Relaxed structures: Ti3In5

In Ti3In5, every In atom was replaced by Mg, Al or Ga. Each began in the structure of Ti3In5, and the atoms and the lattice relaxed within its symmetry.

Ti3In5 (Pmmm), relaxed in TM (VASP):
{"group": "Pmmm", "cell": {"a": 4.196, "b": 4.311, "c": 8.629}, "sites": [["In", "1c", 0, 0, 0.5], ["In", "1f", 0.5, 0.5, 0], ["In", "1h", 0.5, 0.5, 0.5], ["In", "2r", 0, 0.5, 0.235], ["Ti", "1a", 0, 0, 0], ["Ti", "2s", 0.5, 0, 0.2586]]}

Ti3In5 (Pmmm), relaxed in HSE06 (our DFT code):
{"group": "Pmmm", "cell": {"a": 4.214, "b": 4.359, "c": 8.635}, "sites": [["In", "1c", 0, 0, 0.5], ["In", "1f", 0.5, 0.5, 0], ["In", "1h", 0.5, 0.5, 0.5], ["In", "2r", 0, 0.5, 0.2334], ["Ti", "1a", 0, 0, 0], ["Ti", "2s", 0.5, 0, 0.256]]}

Ti3Mg5 (Pmmm), spin-polarized, relaxed in PBEsol (our DFT code):
{"group": "Pmmm", "cell": {"a": 4.035, "b": 4.552, "c": 8.485}, "sites": [["Mg", "1c", 0, 0, 0.5], ["Mg", "1f", 0.5, 0.5, 0], ["Mg", "1h", 0.5, 0.5, 0.5], ["Mg", "2r", 0, 0.5, 0.244], ["Ti", "1a", 0, 0, 0], ["Ti", "2s", 0.5, 0, 0.2277]]}

Ti3Mg5 (Pmmm), spin-polarized, relaxed in TM (VASP):
{"group": "Pmmm", "cell": {"a": 4.077, "b": 4.51, "c": 8.5}, "sites": [["Mg", "1c", 0, 0, 0.5], ["Mg", "1f", 0.5, 0.5, 0], ["Mg", "1h", 0.5, 0.5, 0.5], ["Mg", "2r", 0, 0.5, 0.2445], ["Ti", "1a", 0, 0, 0], ["Ti", "2s", 0.5, 0, 0.2342]]}

Ti3Mg5 (Pmmm), spin-polarized, relaxed in HSE06 (our DFT code) (doubtful: it relaxed to a cell whose proportions differ from the given one's by over 8%):
{"group": "Pmmm", "cell": {"a": 3.803, "b": 4.773, "c": 8.87}, "sites": [["Mg", "1c", 0, 0, 0.5], ["Mg", "1f", 0.5, 0.5, 0], ["Mg", "1h", 0.5, 0.5, 0.5], ["Mg", "2r", 0, 0.5, 0.2427], ["Ti", "1a", 0, 0, 0], ["Ti", "2s", 0.5, 0, 0.2325]]}

Ti3Al5 (Pmmm), relaxed in TM (VASP):
{"group": "Pmmm", "cell": {"a": 3.884, "b": 4.005, "c": 8.058}, "sites": [["Al", "1c", 0, 0, 0.5], ["Al", "1f", 0.5, 0.5, 0], ["Al", "1h", 0.5, 0.5, 0.5], ["Al", "2r", 0, 0.5, 0.2428], ["Ti", "1a", 0, 0, 0], ["Ti", "2s", 0.5, 0, 0.2652]]}

Ti3Al5 (Pmmm), relaxed in HSE06 (our DFT code):
{"group": "Pmmm", "cell": {"a": 3.884, "b": 4.042, "c": 8.057}, "sites": [["Al", "1c", 0, 0, 0.5], ["Al", "1f", 0.5, 0.5, 0], ["Al", "1h", 0.5, 0.5, 0.5], ["Al", "2r", 0, 0.5, 0.2409], ["Ti", "1a", 0, 0, 0], ["Ti", "2s", 0.5, 0, 0.2644]]}

Ti3Ga5 (Pmmm), relaxed in TM (VASP):
{"group": "Pmmm", "cell": {"a": 3.809, "b": 3.958, "c": 8.03}, "sites": [["Ga", "1c", 0, 0, 0.5], ["Ga", "1f", 0.5, 0.5, 0], ["Ga", "1h", 0.5, 0.5, 0.5], ["Ga", "2r", 0, 0.5, 0.238], ["Ti", "1a", 0, 0, 0], ["Ti", "2s", 0.5, 0, 0.2688]]}

Ti3Mg5 (Pmmm), held on the lattice of Ti3In5, spin-polarized, relaxed in r2SCAN (our DFT code):
{"group": "Pmmm", "cell": {"a": 4.218, "b": 4.352, "c": 8.682}, "sites": [["Mg", "1c", 0, 0, 0.5], ["Mg", "1f", 0.5, 0.5, 0], ["Mg", "1h", 0.5, 0.5, 0.5], ["Mg", "2r", 0, 0.5, 0.245], ["Ti", "1a", 0, 0, 0], ["Ti", "2s", 0.5, 0, 0.2343]]}

Ti3Mg5 (Pmmm), held on the lattice of Ti3In5, spin-polarized, relaxed in PBEsol (our DFT code):
{"group": "Pmmm", "cell": {"a": 4.183, "b": 4.3, "c": 8.639}, "sites": [["Mg", "1c", 0, 0, 0.5], ["Mg", "1f", 0.5, 0.5, 0], ["Mg", "1h", 0.5, 0.5, 0.5], ["Mg", "2r", 0, 0.5, 0.2448], ["Ti", "1a", 0, 0, 0], ["Ti", "2s", 0.5, 0, 0.2311]]}

Ti3Mg5 (Pmmm), held on the lattice of Ti3In5, spin-polarized, relaxed in TM (VASP):
{"group": "Pmmm", "cell": {"a": 4.197, "b": 4.312, "c": 8.628}, "sites": [["Mg", "1c", 0, 0, 0.5], ["Mg", "1f", 0.5, 0.5, 0], ["Mg", "1h", 0.5, 0.5, 0.5], ["Mg", "2r", 0, 0.5, 0.2452], ["Ti", "1a", 0, 0, 0], ["Ti", "2s", 0.5, 0, 0.2358]]}

Ti3Mg5 (Pmmm), held on the lattice of Ti3In5, spin-polarized, relaxed in HSE06 (our DFT code):
{"group": "Pmmm", "cell": {"a": 4.215, "b": 4.36, "c": 8.633}, "sites": [["Mg", "1c", 0, 0, 0.5], ["Mg", "1f", 0.5, 0.5, 0], ["Mg", "1h", 0.5, 0.5, 0.5], ["Mg", "2r", 0, 0.5, 0.2445], ["Ti", "1a", 0, 0, 0], ["Ti", "2s", 0.5, 0, 0.2366]]}
